Relaxed crystal structures

Gd2Ti2O7 (Fd-3m), relaxed in HSE06:
{"group": "Fd-3m", "origin": 2, "cell": {"a": 10.159}, "sites": [["Gd", "16c", 0, 0, 0], ["Ti", "16d", 0.5, 0.5, 0.5], ["O", "8a", 0.125, 0.125, 0.125], ["O", "48f", 0.423, 0.125, 0.125]]}

Lu2Mn2O7 (Fd-3m), relaxed in HSE06:
{"group": "Fd-3m", "origin": 2, "cell": {"a": 9.791}, "sites": [["Lu", "16c", 0, 0, 0], ["Mn", "16d", 0.5, 0.5, 0.5], ["O", "8a", 0.125, 0.125, 0.125], ["O", "48f", 0.4211, 0.125, 0.125]]}

Gd2Hf2O7 (Fd-3m), relaxed in HSE06:
{"group": "Fd-3m", "origin": 2, "cell": {"a": 10.539}, "sites": [["Gd", "16c", 0, 0, 0], ["Hf", "16d", 0.5, 0.5, 0.5], ["O", "8a", 0.125, 0.125, 0.125], ["O", "48f", 0.414, 0.125, 0.125]]}

Mn2In2O7 (Fd-3m), relaxed in HSE06:
{"group": "Fd-3m", "origin": 2, "cell": {"a": 9.691}, "sites": [["Mn", "16c", 0, 0, 0], ["In", "16d", 0.5, 0.5, 0.5], ["O", "8b", 0.375, 0.375, 0.375], ["O", "48f", 0.33, 0.125, 0.125]]}

Gd2Zr2O7 (Fd-3m), relaxed in HSE06:
{"group": "Fd-3m", "origin": 2, "cell": {"a": 10.558}, "sites": [["Gd", "16c", 0, 0, 0], ["Zr", "16d", 0.5, 0.5, 0.5], ["O", "8a", 0.125, 0.125, 0.125], ["O", "48f", 0.4129, 0.125, 0.125]]}

Gd2Sn2O7 (Fd-3m), relaxed in HSE06:
{"group": "Fd-3m", "origin": 2, "cell": {"a": 10.464}, "sites": [["Gd", "16c", 0, 0, 0], ["Sn", "16d", 0.5, 0.5, 0.5], ["O", "8a", 0.125, 0.125, 0.125], ["O", "48f", 0.4149, 0.125, 0.125]]}
